Relaxed point defects in BiNbO4 (Pnna)

Each is one defect in a periodic cell, named by the atoms that it adds and removes. Nearby atoms may have rearranged, and its site needn't be the most stable one. Unless it was free, the lattice is the bulk crystal's, which may come from another functional.

One interstitial Ga atom (Bi16GaNb16O64, charge +3), loosely relaxed in r2SCAN:
97
Lattice="11.4203 0 0 5.7101 0 -10.0313 0 11.728 0" pbc="T T T"
O 7.666 3.643 -10.01
O 10.547 3.586 -9.98
O 6.502 8.077 -9.996
O 13.296 3.599 -9.943
O 16.653 10.53 -9.674
O 8.927 1.138 -9.63
O 14.742 1.132 -9.599
O 11.009 10.583 -9.552
Bi 7.062 11.677 -8.921
Nb 9.066 2.934 -8.779
Ga 11.89 2.889 -8.779
Nb 15.129 2.915 -8.776
Nb 10.56 8.784 -8.785
Nb 16.22 8.786 -8.79
Bi 12.957 11.57 -8.849
Bi 12.935 5.978 -8.705
Bi 7.047 5.904 -8.64
O 14.733 4.697 -7.963
O 10.992 6.977 -8.003
O 8.928 4.705 -7.924
O 5.217 7.031 -7.902
O 10.541 2.237 -7.569
O 13.303 2.213 -7.608
O 6.484 9.479 -7.559
O 7.668 2.197 -7.547
O 12.214 9.421 -7.522
O 9.366 9.454 -7.504
O 15.02 9.501 -7.537
O 4.832 2.245 -7.443
O 11.887 4.486 -7.42
O 6.133 4.693 -7.092
O 8.114 7.018 -7.129
O 13.791 6.979 -7.042
Bi 9.966 5.902 -6.479
Bi 4.245 5.851 -6.381
Nb 7.68 8.791 -6.294
Nb 6.496 2.949 -6.206
Nb 13.422 8.785 -6.229
Bi 10.004 11.685 -6.163
Bi 4.276 0.029 -6.119
Nb 12.251 2.943 -6.042
O 8.145 10.552 -5.46
O 6.149 1.153 -5.409
O 11.902 1.173 -5.379
O 13.832 10.559 -5.399
O 10.672 3.691 -5.074
O 9.377 8.05 -5.058
O 3.682 8.079 -5.062
O 4.928 3.607 -4.968
O 7.773 3.604 -5
O 13.561 3.695 -5.005
O 6.541 8.074 -4.98
O 12.246 8.089 -4.934
O 9.037 1.176 -4.668
O 3.304 1.183 -4.577
O 5.28 10.546 -4.644
O 10.987 10.559 -4.613
Bi 7.142 11.649 -3.931
Nb 9.412 2.931 -3.816
Nb 4.832 8.81 -3.76
Nb 10.545 8.779 -3.783
Bi 12.854 11.635 -3.841
Nb 3.705 2.933 -3.705
Bi 7.13 5.948 -3.699
Bi 12.842 5.927 -3.6
O 9.012 4.674 -2.957
O 3.325 4.68 -2.865
O 5.272 7.027 -2.917
O 10.987 7.039 -2.886
O 6.516 9.497 -2.579
O 7.833 2.167 -2.54
O 10.623 2.241 -2.545
O 2.047 2.259 -2.545
O 3.641 9.517 -2.503
O 9.371 9.493 -2.499
O 12.229 9.515 -2.528
O 4.944 2.155 -2.432
O 6.196 4.68 -2.15
O 11.855 4.7 -2.112
O 2.429 7.029 -2.079
O 8.119 7.019 -2.148
Nb 6.534 2.922 -1.489
Bi 9.975 5.846 -1.412
Bi 4.275 5.934 -1.364
Nb 0.776 2.901 -1.326
Nb 7.703 8.785 -1.305
Nb 1.97 8.799 -1.237
Bi 9.969 11.719 -1.152
Bi 4.288 11.699 -1.028
O 8.102 10.574 -0.483
O 0.437 1.142 -0.45
O 2.429 10.54 -0.379
O 6.175 1.328 -0.109
O 10.546 3.585 -0.071
O 3.681 8.092 -0.059
O 6.516 8.127 -0.006
O 9.331 8.059 -0.031

One interstitial Ga atom (Bi16GaNb16O64, charge +1), loosely relaxed in r2SCAN:
97
Lattice="11.4203 0 0 5.7101 0 -10.0313 0 11.728 0" pbc="T T T"
O 10.68 3.652 -9.877
O 6.595 8.106 -9.947
O 12.326 8.108 -9.933
O 9.06 1.13 -9.674
O 14.748 1.172 -9.667
O 10.977 10.556 -9.636
O 16.722 10.599 -9.629
Bi 13.5 6.117 -9.25
Bi 12.871 0.023 -8.936
Bi 7.135 11.649 -8.93
Nb 15.161 2.928 -8.775
Nb 10.533 8.783 -8.77
Nb 16.288 8.822 -8.799
Nb 9.291 2.787 -8.724
Ga 11.108 5.2 -8.697
Bi 7.109 5.891 -8.656
O 9.219 4.824 -8.052
O 5.196 6.996 -8.012
O 14.712 4.637 -7.89
O 10.714 7.041 -7.813
O 13.404 2.234 -7.658
O 7.725 2.327 -7.591
O 9.249 9.503 -7.615
O 4.908 2.218 -7.506
O 6.464 9.538 -7.512
O 12.146 9.486 -7.546
O 15.07 9.522 -7.545
O 10.527 2.202 -7.433
O 13.833 7.05 -7.252
O 6.171 4.716 -7.114
O 11.713 4.679 -6.978
O 7.971 6.986 -7.027
Bi 4.243 5.867 -6.433
Nb 13.404 8.767 -6.354
Nb 12.278 2.954 -6.301
Nb 6.518 2.977 -6.199
Bi 9.787 5.992 -6.184
Nb 7.677 8.848 -6.249
Bi 4.291 11.698 -6.187
Bi 10.031 0.033 -6.13
O 11.907 1.132 -5.466
O 6.209 1.152 -5.459
O 13.844 10.553 -5.494
O 8.132 10.565 -5.406
O 9.423 8.118 -5.187
O 3.664 8.064 -5.104
O 4.927 3.602 -5.043
O 7.807 3.633 -5.018
O 13.502 3.622 -5.049
O 12.266 8.101 -5.017
O 10.682 3.527 -4.898
O 6.536 8.15 -4.92
O 3.335 1.146 -4.641
O 9.04 1.142 -4.578
O 5.248 10.571 -4.631
O 11 10.564 -4.622
Bi 12.897 11.708 -3.954
Bi 7.15 0.032 -3.895
Nb 3.686 2.908 -3.756
Bi 12.845 5.832 -3.756
Nb 4.807 8.811 -3.821
Nb 10.576 8.81 -3.807
Nb 9.419 2.919 -3.71
Bi 7.093 5.885 -3.566
O 10.914 6.961 -3.124
O 3.297 4.723 -3.024
O 8.975 4.689 -2.873
O 5.225 7.053 -2.916
O 2.014 2.239 -2.595
O 7.673 2.203 -2.579
O 9.273 9.436 -2.612
O 3.583 9.503 -2.558
O 12.132 9.422 -2.501
O 6.395 9.539 -2.474
O 10.537 2.204 -2.355
O 4.84 2.27 -2.431
O 11.894 4.664 -2.201
O 2.324 7.016 -2.17
O 6.097 4.71 -2.076
O 8.071 7.022 -2.043
Bi 4.189 5.897 -1.458
Bi 10.091 5.856 -1.466
Nb 0.861 2.936 -1.265
Nb 1.998 8.778 -1.287
Nb 7.683 8.881 -1.305
Bi 10.05 0.055 -1.153
Nb 6.563 2.938 -1.245
Bi 4.323 11.654 -1.163
O 2.41 10.564 -0.459
O 8.119 10.625 -0.487
O 0.491 1.166 -0.401
O 6.157 1.175 -0.404
O 7.831 3.663 -0.078
O 3.732 8.081 -0.134
O 9.425 8.239 -0.107
O 2.094 3.638 -0.026
O 10.656 3.682 -0.009

One interstitial Ga atom (Bi16GaNb16O64, charge -1), loosely relaxed in r2SCAN:
97
Lattice="11.4203 0 0 5.7101 0 -10.0313 0 11.728 0" pbc="T T T"
O 16.423 3.63 -10.021
O 6.445 8.041 -10.026
O 15.061 8.037 -9.988
O 9.225 7.972 -9.914
O 12.16 8.101 -9.943
O 9.188 1.1 -9.699
O 14.773 1.238 -9.679
O 10.693 10.49 -9.622
O 16.656 10.585 -9.574
Ga 10.98 0.58 -9.127
Bi 7.236 0.01 -9.009
Nb 9.34 3.07 -8.904
Nb 15.172 2.965 -8.791
Nb 10.515 8.803 -8.82
Nb 16.27 8.799 -8.753
Bi 12.822 5.909 -8.596
Bi 7.108 5.961 -8.647
Bi 13.432 11.63 -8.28
O 9.03 4.738 -7.97
O 14.738 4.719 -7.931
O 5.281 7.016 -7.908
O 10.631 2.132 -7.797
O 10.996 7.045 -7.839
O 13.474 2.279 -7.654
O 7.769 2.262 -7.615
O 6.568 9.466 -7.604
O 4.903 2.186 -7.495
O 12.297 9.538 -7.516
O 9.419 9.445 -7.352
O 15.13 9.369 -7.398
O 11.779 4.647 -7.202
O 6.157 4.688 -7.17
O 8.076 6.998 -7.054
O 13.797 6.991 -7.013
Bi 4.287 5.832 -6.384
Bi 9.984 5.88 -6.392
Nb 6.579 2.935 -6.312
Nb 12.275 2.902 -6.317
Nb 7.748 8.856 -6.28
Nb 13.387 8.787 -6.17
Bi 4.338 11.696 -6.075
Bi 9.987 11.697 -6.115
O 11.86 1.135 -5.658
O 6.208 1.207 -5.355
O 8.01 10.588 -5.384
O 13.852 10.515 -5.303
O 10.597 3.54 -5.111
O 4.904 3.674 -5.136
O 7.788 3.67 -5.061
O 13.454 3.73 -5.106
O 3.633 8.067 -4.964
O 12.155 8.05 -4.959
O 6.447 8.215 -5.009
O 9.256 8.019 -4.92
O 3.207 1.265 -4.811
O 10.851 10.454 -4.668
O 9.046 1.145 -4.569
O 5.114 10.716 -4.254
Nb 3.701 2.977 -3.867
Bi 7.152 0.079 -3.783
Nb 9.385 2.951 -3.796
Nb 4.907 8.743 -3.775
Bi 12.936 0.047 -3.704
Bi 12.799 5.878 -3.659
Nb 10.496 8.8 -3.731
Bi 7.194 5.921 -3.619
O 3.298 4.729 -2.994
O 9.037 4.752 -2.963
O 5.292 7.023 -2.914
O 10.954 7.037 -2.856
O 1.958 2.322 -2.705
O 7.71 2.272 -2.66
O 4.857 2.224 -2.63
O 12.225 9.502 -2.555
O 6.567 9.447 -2.481
O 10.539 2.292 -2.441
O 3.716 9.319 -2.357
O 9.366 9.498 -2.383
O 6.131 4.721 -2.197
O 11.857 4.717 -2.115
O 2.377 6.994 -2.122
O 8.088 7.02 -2.001
Bi 3.999 11.526 -1.879
Nb 0.795 2.93 -1.361
Bi 4.293 5.821 -1.43
Bi 9.942 5.895 -1.35
Nb 6.611 2.968 -1.266
Nb 1.949 8.731 -1.263
Nb 7.702 8.853 -1.14
Bi 9.965 11.696 -1.102
O 0.537 1.096 -0.541
O 6.229 1.324 -0.478
O 2.366 10.502 -0.476
O 8.139 10.541 -0.218
O 2.092 3.554 -0.084
O 4.897 3.712 -0.126
O 7.87 3.747 -0.091

One interstitial Ga atom (Bi16GaNb16O64, charge -3), loosely relaxed in r2SCAN:
97
Lattice="11.4203 0 0 5.7101 0 -10.0313 0 11.728 0" pbc="T T T"
O 10.694 3.611 -9.989
O 9.197 7.841 -9.953
O 11.187 9.976 -10.027
O 16.491 3.639 -9.946
O 14.922 8.108 -9.934
Ga 10.791 0.108 -9.844
O 14.811 1.234 -9.618
O 16.62 10.571 -9.586
O 9.222 1.009 -9.244
Bi 7.156 11.67 -8.923
Nb 15.191 2.967 -8.776
Nb 10.487 8.65 -8.834
Nb 16.239 8.78 -8.765
Nb 9.418 2.945 -8.739
Bi 12.836 5.847 -8.598
Bi 7.152 5.91 -8.643
Bi 13.148 11.683 -8.337
O 9.013 4.749 -7.957
O 5.274 7.011 -7.958
O 14.769 4.716 -7.906
O 10.995 7.019 -7.821
O 13.389 2.351 -7.667
O 6.562 9.456 -7.65
O 7.702 2.324 -7.571
O 9.423 9.541 -7.571
O 12.298 9.498 -7.567
O 4.876 2.242 -7.422
O 15.165 9.406 -7.365
O 10.543 2.41 -7.345
O 6.193 4.733 -7.107
O 11.802 4.735 -7.058
O 13.807 7.022 -7.079
O 8.154 7.066 -7.147
Bi 4.332 5.85 -6.381
Bi 9.94 5.849 -6.362
Nb 7.693 8.863 -6.254
Nb 6.581 2.937 -6.206
Nb 12.278 2.953 -6.249
Nb 13.39 8.769 -6.208
Bi 4.265 11.723 -6.219
Bi 9.965 0.029 -6.133
O 11.944 1.138 -5.573
O 8.078 10.575 -5.509
O 6.163 1.224 -5.316
O 13.866 10.534 -5.336
O 4.951 3.768 -5.056
O 13.527 3.84 -5.12
O 6.459 7.988 -5.087
O 7.838 3.718 -5.031
O 3.564 7.97 -4.972
O 9.293 8.12 -4.978
O 12.148 8.124 -4.976
O 3.229 1.345 -4.861
O 10.735 3.659 -4.882
O 5.316 10.392 -4.775
O 9.126 1.268 -4.638
O 10.867 10.564 -4.6
Nb 3.659 3.047 -3.881
Bi 12.916 0.07 -3.814
Nb 4.855 8.72 -3.844
Nb 9.409 2.941 -3.739
Nb 10.468 8.87 -3.697
Bi 7.181 5.933 -3.571
Bi 12.777 5.892 -3.629
Bi 6.911 11.726 -3.647
O 3.265 4.783 -2.992
O 9.018 4.769 -2.881
O 5.265 7.015 -2.906
O 10.931 7.086 -2.869
O 1.9 2.377 -2.764
O 7.658 2.271 -2.66
O 6.575 9.411 -2.582
O 4.765 2.368 -2.521
O 3.724 9.42 -2.481
O 12.228 9.578 -2.536
O 9.33 9.496 -2.351
Bi 4.148 0.038 -2.278
O 10.509 2.285 -2.339
O 6.126 4.747 -2.108
O 2.397 7.047 -2.142
O 11.873 4.756 -2.039
O 8.101 7.1 -2.022
Bi 4.261 5.853 -1.4
Nb 0.841 2.931 -1.295
Bi 9.934 5.957 -1.345
Nb 6.633 2.999 -1.218
Nb 1.941 8.785 -1.239
Nb 7.505 8.872 -1.05
Bi 9.922 11.703 -1.095
O 0.59 1.077 -0.533
O 6.375 1.322 -0.423
O 2.382 10.347 -0.221
O 8.1 10.575 -0.23
O 2.175 3.497 -0.083
O 7.953 3.761 -0.107
O 0.638 8.03 -0.102
O 6.417 7.693 0.001

One interstitial Ga atom (Bi16GaNb16O64, charge -2, atomic moments summing to 0.9 μB), loosely relaxed in r2SCAN:
97
Lattice="11.4203 0 0 5.7101 0 -10.0313 0 11.728 0" pbc="T T T"
O 15.058 8.032 -9.981
O 9.217 7.964 -9.911
O 12.17 8.081 -9.944
O 9.186 1.093 -9.668
O 14.783 1.244 -9.696
O 10.725 10.467 -9.656
O 16.65 10.594 -9.568
Bi 7.224 0.001 -8.997
Ga 10.961 0.547 -9.042
Nb 9.339 3.048 -8.917
Nb 15.166 2.968 -8.787
Nb 10.524 8.796 -8.836
Nb 16.276 8.789 -8.75
Bi 7.124 5.941 -8.65
Bi 12.817 5.921 -8.599
Bi 13.441 11.646 -8.291
O 9.009 4.77 -7.995
O 14.739 4.721 -7.929
O 5.274 7.023 -7.902
O 10.995 7.044 -7.841
O 10.624 2.198 -7.741
O 13.469 2.277 -7.654
O 7.754 2.27 -7.622
O 6.575 9.459 -7.629
O 4.898 2.185 -7.496
O 12.3 9.538 -7.509
O 15.133 9.382 -7.394
O 9.42 9.464 -7.37
O 6.152 4.689 -7.175
O 11.79 4.664 -7.187
O 8.063 7.002 -7.056
O 13.802 6.996 -7.018
Bi 4.287 5.837 -6.382
Bi 9.98 5.848 -6.404
Nb 6.581 2.938 -6.305
Nb 12.265 2.902 -6.312
Nb 7.759 8.857 -6.293
Nb 13.391 8.791 -6.168
Bi 4.32 11.684 -6.101
Bi 10.006 11.709 -6.145
O 11.861 1.142 -5.647
O 7.989 10.591 -5.397
O 6.211 1.226 -5.348
O 13.862 10.502 -5.28
O 10.605 3.565 -5.092
O 4.903 3.676 -5.134
O 7.792 3.684 -5.063
O 13.459 3.732 -5.103
O 3.634 8.05 -4.962
O 12.161 8.036 -4.96
O 6.439 8.233 -5.019
O 9.253 8.03 -4.935
O 3.205 1.261 -4.81
O 10.86 10.443 -4.699
O 9.033 1.164 -4.579
O 5.109 10.715 -4.238
Nb 3.699 2.969 -3.865
Bi 7.147 0.074 -3.797
Nb 9.387 2.937 -3.788
Nb 4.915 8.741 -3.782
Nb 10.507 8.802 -3.754
Bi 12.949 0.051 -3.678
Bi 12.8 5.874 -3.673
Bi 7.197 5.907 -3.617
O 3.304 4.725 -2.993
O 9.025 4.747 -2.953
O 5.298 7.022 -2.913
O 10.957 7.035 -2.871
O 1.965 2.324 -2.698
O 4.858 2.211 -2.628
O 7.705 2.271 -2.634
O 12.236 9.51 -2.562
O 6.576 9.446 -2.486
O 10.536 2.275 -2.435
O 9.38 9.481 -2.391
O 3.723 9.315 -2.348
O 6.136 4.711 -2.193
O 11.842 4.71 -2.146
O 2.371 6.989 -2.124
O 8.094 7.016 -2.008
Bi 4.026 11.509 -1.866
Bi 4.301 5.81 -1.43
Bi 9.947 5.898 -1.362
Nb 0.795 2.944 -1.349
Nb 1.952 8.727 -1.268
Nb 6.593 2.95 -1.24
Nb 7.713 8.855 -1.146
Bi 9.979 11.696 -1.113
O 0.544 1.098 -0.533
O 2.369 10.498 -0.464
O 6.196 1.328 -0.412
O 8.165 10.536 -0.246
O 2.056 3.601 -0.09
O 4.884 3.725 -0.147
O 7.852 3.739 -0.073
O 10.696 3.635 0.001
O 0.72 8.052 -0.015

One interstitial Ga atom (Bi16GaNb16O64, atomic moments summing to 0.9 μB), loosely relaxed in r2SCAN:
97
Lattice="11.4203 0 0 5.7101 0 -10.0313 0 11.728 0" pbc="T T T"
O 9.257 8.071 -9.97
O 12.17 8.106 -9.999
O 15.073 8.058 -10.024
O 13.409 3.652 -9.949
O 10.73 10.53 -9.792
O 14.712 1.243 -9.731
O 16.616 10.61 -9.556
O 9.213 1.036 -9.535
Nb 9.307 3.056 -8.86
Bi 7.115 11.722 -8.924
Ga 11.072 0.621 -8.847
Nb 15.156 2.945 -8.811
Nb 10.535 8.801 -8.817
Nb 16.288 8.769 -8.778
Bi 7.14 5.928 -8.654
Bi 12.86 5.863 -8.656
Bi 13.51 11.537 -8.348
O 14.748 4.708 -7.941
O 9.022 4.773 -7.948
O 5.296 7.012 -7.928
O 10.972 7.043 -7.927
O 10.665 2.223 -7.677
O 4.93 2.171 -7.561
O 7.778 2.249 -7.555
O 6.575 9.504 -7.616
O 12.303 9.51 -7.612
O 13.515 2.218 -7.523
O 15.133 9.37 -7.431
O 9.427 9.516 -7.429
O 6.173 4.695 -7.169
O 11.851 4.694 -7.165
O 8.096 7.033 -7.087
O 13.818 6.974 -7.064
Bi 4.321 5.81 -6.399
Bi 10.007 5.9 -6.401
Nb 6.569 2.938 -6.28
Nb 12.261 2.936 -6.315
Nb 13.395 8.734 -6.251
Nb 7.706 8.822 -6.269
Bi 4.378 11.705 -6.114
Bi 9.922 11.694 -6.119
O 11.831 1.149 -5.494
O 13.82 10.543 -5.453
O 6.191 1.209 -5.361
O 8.03 10.568 -5.369
O 4.827 3.647 -5.204
O 10.555 3.591 -5.127
O 7.732 3.659 -4.987
O 13.398 3.678 -5.009
O 9.3 8.088 -5.004
O 12.133 8.064 -5.045
O 6.428 8.184 -5.029
O 3.58 8.11 -4.942
O 3.266 1.176 -4.709
O 8.988 1.162 -4.558
O 10.949 10.544 -4.636
O 5.193 10.636 -4.401
Bi 12.819 0 -3.981
Bi 7.125 0.04 -3.806
Nb 3.697 2.937 -3.844
Nb 9.399 2.943 -3.789
Nb 4.864 8.778 -3.753
Bi 12.855 5.848 -3.676
Nb 10.525 8.784 -3.748
Bi 7.18 5.888 -3.591
O 3.334 4.732 -2.997
O 9.041 4.731 -2.93
O 5.293 7.043 -2.895
O 10.962 7.03 -2.92
O 4.954 2.318 -2.653
O 2.074 2.251 -2.585
O 12.228 9.469 -2.599
O 10.625 2.244 -2.519
O 7.769 2.271 -2.523
O 6.546 9.51 -2.503
O 9.374 9.505 -2.452
O 3.695 9.475 -2.37
O 6.181 4.726 -2.098
O 11.896 4.713 -2.134
O 2.4 7.024 -2.139
O 8.124 7.037 -2.044
Bi 4.307 5.815 -1.418
Bi 9.998 5.889 -1.381
Bi 4.089 11.583 -1.373
Nb 0.817 2.911 -1.343
Nb 1.964 8.751 -1.302
Nb 6.551 2.906 -1.237
Nb 7.701 8.839 -1.191
Bi 9.974 11.712 -1.129
O 0.479 1.14 -0.459
O 6.006 1.192 -0.535
O 2.279 10.6 -0.503
O 8.16 10.537 -0.3
O 10.611 3.635 -0.071
O 4.819 3.669 -0.132
O 2.007 3.559 -0.002
O 0.76 8.085 -0.018

One interstitial Ga atom (Bi16GaNb16O64, charge +2, atomic moments summing to 0.9 μB), loosely relaxed in r2SCAN:
97
Lattice="11.4203 0 0 5.7101 0 -10.0313 0 11.728 0" pbc="T T T"
O 7.676 3.646 -10.025
O 10.563 3.56 -10.009
O 6.502 8.091 -9.995
O 12.227 8.139 -10.029
O 13.302 3.613 -9.919
O 16.656 10.534 -9.661
O 8.958 1.118 -9.611
O 14.75 1.124 -9.602
O 11.007 10.581 -9.551
Bi 7.075 11.673 -8.913
Nb 9.015 2.926 -8.783
Ga 11.89 2.9 -8.778
Nb 15.1 2.921 -8.783
Nb 10.558 8.782 -8.782
Nb 16.221 8.787 -8.788
Bi 12.96 11.584 -8.844
Bi 7.062 5.902 -8.654
Bi 12.944 5.968 -8.71
O 8.957 4.731 -7.967
O 14.741 4.72 -7.966
O 10.996 6.988 -7.994
O 5.225 7.04 -7.902
O 7.672 2.203 -7.552
O 13.308 2.213 -7.622
O 10.558 2.268 -7.549
O 12.209 9.429 -7.514
O 6.482 9.484 -7.548
O 9.362 9.457 -7.498
O 15.018 9.501 -7.535
O 4.812 2.262 -7.437
O 11.885 4.519 -7.405
O 6.142 4.708 -7.109
O 8.112 7.016 -7.127
O 13.799 6.984 -7.044
Bi 9.974 5.879 -6.486
Bi 4.254 5.853 -6.385
Nb 7.681 8.784 -6.29
Nb 6.451 2.968 -6.19
Nb 13.415 8.78 -6.23
Bi 9.991 11.692 -6.162
Bi 4.277 0.02 -6.13
Nb 12.19 2.944 -6.043
O 6.161 1.13 -5.444
O 11.9 1.147 -5.406
O 8.141 10.539 -5.443
O 13.833 10.544 -5.395
O 9.374 8.043 -5.053
O 3.683 8.076 -5.062
O 7.828 3.606 -5.049
O 10.712 3.704 -5.01
O 13.576 3.659 -5.031
O 6.538 8.071 -4.974
O 4.994 3.621 -4.931
O 12.242 8.083 -4.933
O 9.035 1.15 -4.645
O 3.302 1.153 -4.586
O 5.277 10.541 -4.646
O 10.982 10.55 -4.623
Bi 12.849 11.64 -3.855
Bi 7.134 11.666 -3.934
Nb 9.351 2.929 -3.792
Nb 4.832 8.804 -3.759
Nb 10.542 8.776 -3.784
Nb 3.648 2.926 -3.737
Bi 7.127 5.934 -3.684
Bi 12.835 5.907 -3.601
O 9.012 4.711 -2.966
O 3.321 4.701 -2.891
O 5.264 7.031 -2.906
O 10.986 7.044 -2.878
O 10.672 2.22 -2.572
O 6.505 9.506 -2.569
O 4.986 2.126 -2.498
O 2.106 2.246 -2.494
O 7.852 2.21 -2.508
O 3.636 9.514 -2.505
O 9.367 9.49 -2.5
O 12.223 9.521 -2.529
O 6.191 4.701 -2.124
O 11.855 4.709 -2.099
O 2.415 7.029 -2.081
O 8.109 7.029 -2.141
Nb 6.462 2.911 -1.485
Bi 9.972 5.843 -1.409
Bi 4.265 5.905 -1.368
Nb 12.164 2.881 -1.349
Nb 7.699 8.794 -1.304
Nb 1.969 8.799 -1.245
Bi 9.981 11.723 -1.152
Bi 4.292 11.697 -1.036
O 8.109 10.577 -0.48
O 0.443 1.133 -0.432
O 2.426 10.544 -0.39
O 6.181 1.306 -0.119
O 10.546 3.583 -0.064
O 3.674 8.1 -0.053
O 9.33 8.062 -0.026
